Relaxed surfaces of Ir3Ge2Te (P21/c)

Miller indices refer to the conventional cell with roughly a = 22.6 Å, b = 6.4 Å, c = 5.7 Å, beta = 83.5°. A slab's termination, or an adsorbate's site, needn't be the most stable one. Unless it was free, the lattice is the bulk crystal's, which may come from another functional.

A (100) slab (16 Ge, 24 Ir and 8 Te atoms), relaxed in r2SCAN+rVV10 with the first 28 atoms held:
48
Lattice="5.6853 0 0 0 6.45 0 0 0 34.4564" pbc="T T F"
Ge 1.77 0.447 12.496
Ge 4.613 2.778 12.496
Ir 2.874 4.561 12.503
Ir 0.031 5.114 12.503
Ir 5.666 1.331 14.171
Ir 2.824 1.894 14.171
Ge 1.092 3.681 14.224
Ge 3.935 5.994 14.224
Ge 1.75 0.456 15.884
Ge 4.593 2.769 15.884
Ir 2.862 4.556 15.937
Ir 0.019 5.119 15.937
Ir 5.654 1.336 17.606
Ir 2.812 1.889 17.606
Ge 1.073 3.672 17.613
Ge 3.915 6.003 17.613
Ge 1.744 0.46 19.29
Ge 4.587 2.765 19.29
Ir 2.808 4.536 19.368
Ir 5.651 5.139 19.368
Ge 1.091 3.604 20.931
Ge 3.934 6.071 20.931
Ir 0.049 1.33 21.055
Ir 2.892 1.895 21.055
Ir 2.73 4.546 22.502
Ir 5.573 5.128 22.502
Te 1.777 0.464 22.948
Te 4.62 2.761 22.948
Te 1.13 3.606 6.989
Te 3.973 6.069 6.989
Ir 0.068 1.36 7.688
Ir 2.91 1.865 7.688
Ir 2.836 4.599 8.991
Ir 5.679 5.076 8.991
Ge 1.747 0.389 9.18
Ge 4.59 2.836 9.18
Ir 0.014 1.318 10.823
Ir 2.857 1.907 10.823
Ge 1.121 3.706 10.776
Ge 3.964 5.969 10.776
Te 2.218 3.659 24.916
Te 5.061 6.016 24.916
Ir 1.26 1.354 25.456
Ir 4.103 1.871 25.456
Ir 3.86 4.6 26.643
Ir 1.018 5.075 26.643
Te 2.846 0.401 27.379
Te 0.003 2.824 27.379
